Relaxed crystal structures

Ti4CrSi3 (I4/mcm), relaxed in r2SCAN:
{"group": "I4/mcm", "cell": {"a": 9.771, "c": 4.873}, "sites": [["Cr", "4b", 0, 0.5, 0.25], ["Ti", "16k", 0.0811, 0.2197, 0], ["Si", "4a", 0, 0, 0.25], ["Si", "8h", 0.1554, 0.6554, 0]]}

ZrTi4CoSb2 (I4/mcm), relaxed in r2SCAN:
{"group": "I4/mcm", "cell": {"a": 10.511, "c": 5.279}, "sites": [["Zr", "4b", 0, 0.5, 0.25], ["Ti", "16k", 0.064, 0.1991, 0], ["Co", "4a", 0, 0, 0.25], ["Sb", "8h", 0.172, 0.672, 0]]}

Ti5SiBi2 (I4/mcm), relaxed in r2SCAN:
{"group": "I4/mcm", "cell": {"a": 10.631, "c": 5.142}, "sites": [["Ti", "4b", 0, 0.5, 0.25], ["Ti", "16k", 0.0712, 0.2032, 0], ["Si", "4a", 0, 0, 0.25], ["Bi", "8h", 0.1646, 0.6646, 0]]}

Ti5Sn2Si (I4/mcm), relaxed in PBEsol:
{"group": "I4/mcm", "cell": {"a": 10.445, "c": 4.984}, "sites": [["Ti", "4b", 0, 0.5, 0.25], ["Ti", "16k", 0.0721, 0.2078, 0], ["Si", "4a", 0, 0, 0.25], ["Sn", "8h", 0.1656, 0.6656, 0]]}
